Relaxed structures: amorphous Zr58Al37Ti5 oxide

A learned potential made each cell by melting and quenching, and DFT then relaxed it at 0 K.

A cell of the glass, with its volume free (Al14O67Ti2Zr21), relaxed in r2SCAN+rVV10:
104
Lattice="10.7327 0 0 0 10.7327 0 0 0 10.7327" pbc="T T T"
Al 0.332 2.283 0.156
O 7.231 2.147 0.303
O 1.054 3.992 0.267
O 4.284 1.743 0.53
Zr 8.232 7.465 0.576
O 8.481 9.561 0.709
Al 4.134 3.414 1.123
Al 7.167 3.825 1.068
O 4.417 6.462 1.211
O 3.873 9.264 1.246
Zr 0.479 5.71 1.266
O 10.131 7.493 1.539
O 6.338 8.025 1.535
Al 2.134 9.602 1.508
O 6.438 0.074 1.581
Zr 8.385 0.829 1.59
O 5.573 4.163 1.673
O 10.472 2.257 1.888
O 7.485 5.744 1.905
O 10.531 10.159 1.994
O 2.017 0.403 2.337
O 7.988 2.971 2.38
Ti 5.631 6.005 2.446
O 3.171 3.114 2.538
O 1.839 5.478 2.619
Zr 5.383 9.436 2.666
O 9.849 5.073 2.794
Al 10.522 8.606 2.821
Al 9.538 3.386 2.91
O 1.613 8.448 2.855
Al 3.102 1.47 3.123
O 8.795 0.509 3.524
Zr 0.224 0.893 3.51
O 4.497 0.587 3.583
O 4.708 5.077 3.866
O 9.22 8.207 3.942
Zr 8.51 6.208 3.98
Zr 2.682 4.454 4.138
O 6.545 6.939 4.052
O 4.306 8.281 4.108
Al 2.583 7.897 4.253
O 6.576 10.041 4.285
O 1.932 1.765 4.445
O 10.049 2.722 4.427
Al 5.678 0.731 4.838
O 2.558 6.296 4.992
O 7.807 4.628 5.079
O 10.649 10.425 5.079
Zr 8.465 9.899 5.224
O 6.306 2.303 5.317
O 10.043 5.89 5.421
Al 5.567 7.721 5.448
Zr 5.684 4.34 5.548
O 1.461 8.342 5.544
O 3.771 3.34 5.616
O 1.242 4.158 5.732
Zr 9.77 3.857 6.051
O 7.019 8.43 6.297
O 5.199 6.159 6.36
Zr 1.035 6.425 6.406
O 5.288 0.282 6.507
Zr 2.062 2.299 6.465
O 8.243 0.636 6.581
O 9.479 8.809 6.739
O 4.364 8.401 6.757
Zr 0.621 9.687 6.863
O 0.065 2.088 6.975
O 2.371 0.184 7.174
Zr 6.483 1.82 7.358
O 8.376 3.135 7.516
Al 4.082 6.844 7.638
O 5.7 3.744 7.665
O 2.596 5.872 7.725
O 8.273 6.027 7.713
O 0.003 4.992 7.911
O 0.94 7.934 7.945
Zr 8.093 7.915 7.949
Zr 4.134 10.064 7.893
O 2.48 3.022 8.29
Zr 9.386 1.383 8.418
O 10.498 10.412 8.631
O 4.621 1.342 8.756
O 7.359 0.865 8.902
Zr 1.601 4.67 9.113
Zr 8.775 4.652 9.081
O 4.905 6.244 9.084
O 3.373 8.266 9.085
Al 5.364 4.567 9.215
Al 1.699 7.932 9.511
O 5.375 9.705 9.544
O 9.984 3.019 9.573
O 9.463 8.24 9.618
Al 3.261 2.129 9.693
O 6.955 7.603 9.739
O 3.908 3.917 10.13
O 6.929 4.483 10.071
O 1.765 1.49 10.311
O 1.55 6.401 10.311
Zr 5.878 0.765 10.46
Zr 4.988 7.827 10.487
Ti 10.15 9.739 10.493
O 9.73 0.872 10.62
O 9.349 5.649 10.684
O 1.272 9.157 10.727

A cell of the glass, with its volume free (Al12O62Ti2Zr20), relaxed in r2SCAN+rVV10:
96
Lattice="10.5104 0 0 0 10.5104 0 0 0 10.5104" pbc="T T T"
O 2.872 8.206 0.068
Zr 7.702 2.107 0.156
Zr 1.002 8.982 0.16
Zr 0.654 1.744 0.285
O 6.055 8.965 0.321
Al 3.936 1.501 0.459
O 9.378 5.238 0.74
O 1.719 6.009 0.69
O 9.721 8.055 0.706
O 5.729 1.638 0.766
O 6.713 4.24 0.93
O 7.946 10.395 0.934
O 4.672 6.91 1.151
O 2.537 2.194 1.276
O 3.889 10.384 1.295
O 4.335 4.164 1.508
O 0.539 0.077 1.619
O 9.315 2.282 1.56
Al 2.832 7.086 1.589
O 7.509 7.143 1.604
Zr 2.252 4.239 1.67
Zr 5.89 10.398 1.946
Al 9.116 7.386 2.195
O 1.678 8.334 2.177
Al 5.96 7.183 2.395
Zr 9.44 4.299 2.451
Zr 9.237 0.105 2.563
Al 5.852 4.239 2.594
O 2.875 5.867 2.902
O 0.774 3.862 2.991
O 7.303 0.923 3.239
O 9.915 6.246 3.205
O 6.089 8.746 3.168
Zr 2.599 9.903 3.194
O 9.29 8.741 3.325
O 7.648 3.862 3.355
O 5.592 5.818 3.452
O 4.607 0.341 3.701
O 5.328 2.953 3.794
O 3.662 8.326 3.998
Al 6.984 2.439 4.092
O 2.155 1.197 4.198
O 9.627 0.839 4.404
Zr 0.281 7.52 4.646
O 1.12 9.438 4.598
Zr 3.77 6.142 4.743
O 2.867 3.941 4.942
Zr 3.89 1.97 4.997
Zr 5.225 9.254 5.071
O 1.893 6.581 5.318
Al 8.306 0.562 5.528
Ti 1.122 4.346 5.619
O 10.121 5.552 5.641
O 7.302 9.624 5.617
Zr 0.799 0.827 5.712
O 7.371 2.006 5.734
O 0.242 2.849 5.753
O 5.164 7.449 5.956
O 4.138 0.072 6.141
O 9.907 8.234 6.445
O 4.355 5.183 6.545
O 7.733 6.919 6.636
O 4.955 2.549 6.712
Al 8.158 8.574 6.742
O 2.451 1.939 6.811
O 7.458 4.549 6.832
O 9.373 0.398 6.911
Al 8.896 5.574 6.859
O 1.46 9.974 7.201
O 1.673 4.577 7.449
Zr 5.949 6.106 7.359
Zr 6.776 2.814 7.608
Zr 3.531 3.667 7.796
Al 0.41 8.709 7.813
Zr 3.112 0.378 8.025
O 7.693 9.145 8.34
O 9.665 5.479 8.476
Al 8.794 0.213 8.575
O 5.533 4.226 8.6
O 4.446 9.566 8.642
O 7.232 1.187 8.765
O 1.134 7.508 8.857
O 4.873 6.84 8.96
O 9.942 9.385 9.15
O 3.759 1.946 9.235
O 7.964 3.533 9.282
Zr 1.147 5.463 9.29
O 7.31 6.436 9.479
O 3.223 4.738 9.554
O 9.548 1.386 9.675
O 1.729 0.241 9.783
Al 8.467 5.129 9.784
Ti 4.541 8.367 9.92
Zr 7.913 8.327 10.217
O 0.9 3.696 10.429
Zr 5.121 5.161 10.395

A cell of the glass, with its volume free (Al14O65TiZr21), relaxed in r2SCAN+rVV10:
101
Lattice="10.4343 0 0 0 10.4343 0 0 0 10.4343" pbc="T T T"
Zr 10.336 1.442 0.162
O 7.362 4.223 0.342
O 5.927 9.462 0.264
O 1.674 0.396 0.433
O 8.806 10.368 0.474
Al 4.008 2.763 0.626
O 5.934 6.791 0.633
O 9.654 5.36 0.759
Zr 1.281 5.027 0.96
O 2.925 6.624 1.012
Zr 8.031 6.537 1.232
O 9.601 8.075 1.21
O 9.121 2.722 1.376
O 2.872 3.845 1.607
Zr 4.716 5.323 1.693
Al 5.591 8.523 1.721
O 3.627 1.367 1.784
O 5.297 3.237 1.913
O 6.81 1.129 1.952
O 0.104 0.842 2.166
Zr 7.356 3.251 2.333
O 7.244 8.326 2.415
Zr 2.066 0.296 2.53
Zr 8.464 10.099 2.453
O 6.763 5.361 2.627
O 1.692 8.732 2.607
O 0.693 3.827 2.683
O 1.015 6.33 2.678
O 4.758 7.22 2.69
Al 0.027 7.84 2.761
O 4.794 9.682 2.849
Ti 2.862 7.164 2.935
Al 10.106 2.348 3.126
O 8.964 6.592 3.247
Zr 5.057 1.355 3.313
Al 2.412 3.747 3.548
O 3.373 5.367 3.462
O 8.719 1.239 3.699
O 9.696 9.101 3.787
O 8.915 3.591 3.913
O 1.314 1.884 4.044
O 6.377 2.929 4.157
Zr 10.192 5.205 4.173
Zr 6.972 6.87 4.239
O 3.304 0.259 4.35
O 3.766 2.845 4.403
Al 4.323 9.163 4.612
O 3.15 7.777 4.687
O 5.912 8.382 4.861
O 6.213 0.561 5.011
O 1.505 4.521 4.967
O 0.539 7.073 5.162
Zr 7.767 1.904 5.395
O 6.402 5.533 5.613
O 8.135 7.708 5.728
Zr 2.237 1.349 5.817
Zr 5.217 3.792 5.788
Zr 10.043 8.755 5.857
Zr 2.319 6.27 6.007
O 9.195 5.143 6.054
O 1.05 10.198 6.112
O 8.518 10.389 6.259
O 4.437 9.455 6.382
Zr 6.609 9.449 6.564
O 9.384 2.162 6.663
O 6.657 2.953 6.796
O 3.784 4.943 6.789
O 3.972 2.279 7.01
O 1.426 2.613 7.276
Zr 10.148 3.925 7.341
O 1.243 5.185 7.387
Zr 7.943 6.304 7.392
O 2.528 7.542 7.551
O 6.419 7.807 7.719
O 9.658 7.766 7.708
Al 9.151 0.813 7.846
Al 3.809 8.744 7.801
O 5.827 0.272 8.136
Zr 2.726 3.872 8.223
Al 4.388 1.316 8.464
O 6.319 5.462 8.533
O 3.2 10.288 8.484
O 8.895 4.781 8.624
O 8.134 9.89 8.597
O 0.154 0.153 8.794
O 4.265 7.744 9.231
O 8.706 2.001 9.253
Al 5.959 7.119 9.308
Al 1.75 9.999 9.363
O 3.203 2.301 9.518
Al 6.12 4.018 9.522
O 2.145 5.374 9.57
Al 2.622 7.083 9.566
Zr 9.513 8.606 9.564
O 5.679 2.238 9.678
O 7.964 7.258 9.687
O 1.307 8.328 9.729
Zr 6.912 0.515 9.94
O 0.425 3.379 9.99
Al 9.068 3.914 10.22
O 4.555 4.445 10.218

A cell of the glass, with its volume free (Al12O62Ti2Zr20), relaxed in r2SCAN+rVV10:
96
Lattice="10.5338 0 0 0 10.5338 0 0 0 10.5338" pbc="T T T"
O 4.369 6.678 0.059
O 1.561 2.231 0.593
Al 8.422 3.258 0.715
O 6.868 6.006 0.709
O 6.757 8.632 0.797
Zr 10.348 0.987 0.957
O 9.224 9.748 1.049
O 9.215 6.996 1.325
O 1.13 10.027 1.388
O 8.257 1.671 1.545
O 2.237 4.832 1.489
O 5.687 0.636 1.862
O 2.055 7.725 1.861
Zr 3.003 9.644 1.903
Zr 5.727 7.233 1.955
Zr 7.407 10.221 1.968
Zr 0.031 8.402 2.112
O 8.903 4.125 2.174
Zr 2.016 2.826 2.539
O 3.096 1.015 2.582
O 4.44 5.842 2.687
O 0.208 1.748 2.817
O 6.294 3.275 2.829
O 4.314 8.529 2.972
Zr 2.402 6.149 3.242
Zr 8.898 5.919 3.269
O 0.343 6.678 3.316
Zr 4.957 1.674 3.378
O 6.843 6.373 3.362
O 3.857 3.331 3.468
Zr 8.141 2.606 3.613
O 8.515 0.372 3.722
O 6.604 9.184 3.696
O 1.337 4.37 3.829
O 9.017 8.204 3.762
O 0.734 9.449 3.832
Zr 5.537 4.795 4.107
Al 5.031 9.03 4.533
O 7.922 4.449 4.555
Zr 0.2 0.679 4.689
Al 8.076 9.459 4.74
O 4.323 0.098 4.926
O 1.894 1.918 4.879
O 6.411 1.938 4.889
O 2.187 7.515 4.913
O 3.546 5.329 5.038
O 9.464 2.277 5.2
Zr 0.166 7.847 5.229
O 9.521 6.156 5.351
Zr 1.917 3.989 5.736
O 4.776 7.773 5.701
O 9.527 9.655 5.867
O 6.154 5.405 6.006
Al 7.991 5.571 6.095
Al 3.262 6.726 6.119
O 7.003 10.058 6.17
O 1.242 0.074 6.443
Zr 3.12 0.861 6.404
Al 6.437 1.176 6.483
O 7.521 7.433 6.488
O 3.388 2.994 6.647
O 1.739 5.816 6.817
Al 9.359 2.759 6.867
Al 5.819 6.882 7.006
O 0.524 3.475 7.124
O 8.511 4.339 7.319
O 0.461 8.042 7.342
O 7.667 2.007 7.398
O 4.976 1.28 7.466
Al 7.333 8.901 7.458
O 4.139 6.571 7.727
O 10.014 1.464 7.915
Zr 10.31 9.978 7.875
O 3.093 9.695 7.989
Al 4.213 2.831 8.216
O 5.638 3.835 8.161
O 5.78 8.571 8.208
Al 7.309 3.46 8.266
Ti 0.753 6.441 8.348
O 2.781 1.757 8.722
O 6.746 6.308 8.682
O 8.566 9.099 8.682
Zr 4.011 8.178 9.025
Zr 0.849 2.686 9.073
O 9.654 6.512 9.144
Al 2.578 0.137 9.387
O 1.216 4.715 9.386
O 0.822 0.161 9.524
O 2.064 7.112 9.452
O 3.785 4.108 9.713
Zr 5.675 5.138 9.837
O 7.276 3.688 10.027
Zr 8.135 7.328 10.151
O 9.747 2.649 10.259
Ti 2.635 5.404 10.375
O 3.57 9.736 10.511

A cell of the glass, with its volume free (Al14O67Ti2Zr21), relaxed in r2SCAN+rVV10:
104
Lattice="10.7149 0 0 0 10.7149 0 0 0 10.7149" pbc="T T T"
O 2.268 5.149 0.028
O 10.668 6.55 0.208
Zr 2.078 7.442 0.332
O 5.885 9.327 0.571
Al 9.06 7.587 0.663
O 8.806 9.398 0.704
O 2.966 9.462 0.729
Zr 0.846 10.651 0.672
Ti 0.516 4.704 1.049
O 3.91 7.145 1.066
O 7.08 3.219 1.224
O 4.384 3.029 1.311
O 7.558 6.713 1.261
O 1.568 3.141 1.403
Zr 3.931 5.058 1.372
Al 7.872 4.916 1.459
Al 5.822 1.876 1.573
O 7.361 0.701 1.791
O 4.441 0.599 1.887
Zr 5.838 7.668 1.878
O 9.693 4.904 2.124
O 10.107 0.357 2.255
O 1.513 8.47 2.291
O 1.594 5.776 2.448
O 9.707 7.784 2.355
O 1.72 0.603 2.501
Zr 3.071 2.204 2.619
O 5.312 5.789 2.623
Zr 3.153 9.787 2.812
Zr 8.745 9.595 2.897
Al 0.521 7.204 2.952
Al 7.824 1.76 3.174
O 7.416 4.764 3.198
Al 0.049 1.608 3.419
O 4.496 8.414 3.414
O 9.295 2.658 3.497
O 7.06 8.426 3.481
O 6.097 2.245 3.551
O 3.645 4.062 3.645
O 1.458 2.699 3.948
O 3.626 0.821 4.141
O 8.077 0.345 4.233
Zr 5.76 4.624 4.344
Zr 9.152 4.85 4.257
Zr 1.783 4.734 4.45
O 0.299 6.395 4.501
O 9.72 9.128 4.711
O 2.533 9.319 4.843
O 0.091 0.811 5.026
O 8.523 6.662 4.963
O 5.571 6.512 5.09
Al 7.008 7.535 5.078
O 2.867 6.44 5.222
Ti 3.88 7.956 5.166
Zr 5.271 1.229 5.381
O 7.674 4.11 5.543
O 10.651 4.149 5.496
Zr 2.029 0.559 5.581
O 5.116 10.038 5.944
Zr 9.078 0.125 6.013
O 5.279 3.294 6.027
Zr 10.148 7.654 6.041
O 7.089 1.182 6.41
O 2.288 4.201 6.425
O 3.486 1.668 6.509
O 6.845 8.176 6.749
Al 3.764 3.358 7.041
O 1.258 7.872 6.984
O 4.009 7.987 7.016
Zr 7.677 2.961 7.124
Al 0.458 3.971 7.157
O 9.375 1.585 7.322
O 9.309 9.258 7.271
O 1.409 10.648 7.299
Zr 2.651 6.231 7.407
O 9.076 6.695 7.452
Al 5.459 9.204 7.488
O 4.346 5.156 7.665
O 9.407 3.885 8.006
O 0.798 5.476 8.055
Al 8.085 8.234 8.106
O 0.961 2.631 8.18
Zr 2.144 9.159 8.307
O 4.125 9.888 8.64
O 6.492 3.529 8.716
O 6.895 9.592 8.753
Al 9.998 2.205 8.914
O 3.684 3.139 8.877
Al 4.985 4.387 9.094
Zr 9.663 5.694 9.153
O 2.731 7.3 9.159
O 8.615 7.48 9.649
O 8.366 1.783 9.695
Zr 1.947 2.86 9.956
O 0.975 9.091 10.008
O 0.144 1.263 10.173
Al 7.411 3.173 10.213
O 10.71 3.885 10.229
O 8.279 4.732 10.384
O 5.885 1.293 10.488
Zr 4.36 10.626 10.527
Zr 7.502 10.629 10.472
O 2.606 1.061 10.583
O 5.22 5.126 10.595

A cell of the glass, with its volume free (Al12O62Ti2Zr20), relaxed in r2SCAN+rVV10:
96
Lattice="10.4646 0 0 0 10.4646 0 0 0 10.4646" pbc="T T T"
O 0.076 10.028 0.042
Zr 1.131 7.76 0.141
O 7.92 8.716 0.075
O 10.15 2.868 0.314
Zr 5.703 1.78 0.416
Al 4.118 6.352 0.361
O 3.222 4.875 0.629
O 5.641 3.632 0.764
O 3.029 7.574 1.018
Al 6.746 4.947 1.101
O 5.717 6.473 1.086
O 0.794 5.53 1.189
O 8.272 6.039 1.198
O 4.022 1.081 1.278
O 1.766 3.035 1.591
Zr 4.01 9.366 1.597
Al 7.629 9.109 1.762
Al 0.208 10.103 1.801
O 6.1 9.986 1.862
Al 0.027 2.781 1.983
Al 9.705 5.601 2.023
O 0.324 8.286 2.076
O 2.091 10.115 2.059
O 8.874 10.209 2.282
O 6.4 2.034 2.607
Zr 2.455 4.795 2.566
O 9.377 3.932 2.654
O 0.256 1.237 2.761
Zr 2.654 1.537 2.766
O 6.473 4.913 2.92
O 7.479 7.878 2.992
Ti 6.099 6.832 3.086
O 4.598 7.944 3.134
O 3.9 3.489 3.247
Al 5.936 0.527 3.31
Al 5.693 3.419 3.46
O 4.264 0.324 3.74
O 9.99 6.219 3.653
O 2.319 6.5 3.715
O 1.286 3.83 3.996
Zr 0.728 7.802 4.071
Zr 9.042 0.625 4.166
O 7.064 0.079 4.531
O 2.238 1.46 4.735
Zr 9.611 4.432 4.72
O 10.198 9.522 4.678
O 5.67 6.567 4.936
O 2.47 8.852 5.009
O 9.379 2.406 5.081
O 6.039 2.957 5.111
Zr 3.723 7.176 5.071
O 7.975 5.121 5.479
Zr 3.416 0.09 5.703
Zr 2.054 3.261 5.879
O 3.098 5.299 6.012
O 0.121 7.434 6.113
O 7.872 8.307 6.083
O 5.165 9.541 6.212
Al 6.969 9.864 6.226
O 8.738 0.259 6.279
O 0.412 4.599 6.294
Al 9.554 8.938 6.324
O 3.895 2.243 6.532
Zr 6.997 6.448 6.551
Al 9.501 1.829 6.846
O 0.878 1.891 6.891
Zr 5.94 3.087 7.017
O 3.752 7.479 7.054
O 5.504 4.999 7.346
O 7.98 2.789 7.448
Zr 0.144 6.069 7.728
O 3.081 0.18 7.762
Ti 3.58 5.634 7.839
O 8.576 6.055 7.823
O 9.966 9.351 7.996
O 6.817 10.1 8.037
O 2.906 3.817 8.241
Al 3.442 1.977 8.306
O 6.566 7.511 8.361
Zr 4.877 8.706 8.366
O 9.683 1.341 8.616
Zr 1.131 0.155 8.766
O 10.371 4.256 8.798
O 5.129 2.087 8.854
O 1.863 6.008 8.88
O 4.377 6.695 9.173
Zr 8.432 10.246 9.222
O 2.012 8.86 9.256
Zr 8.727 3.137 9.398
O 2.088 1.862 9.524
O 10.001 7.045 9.597
Zr 7.996 6.75 9.678
O 7.478 4.681 9.863
Zr 1.559 3.909 9.981
O 7.653 1.436 10.236
O 4.712 9.404 10.178
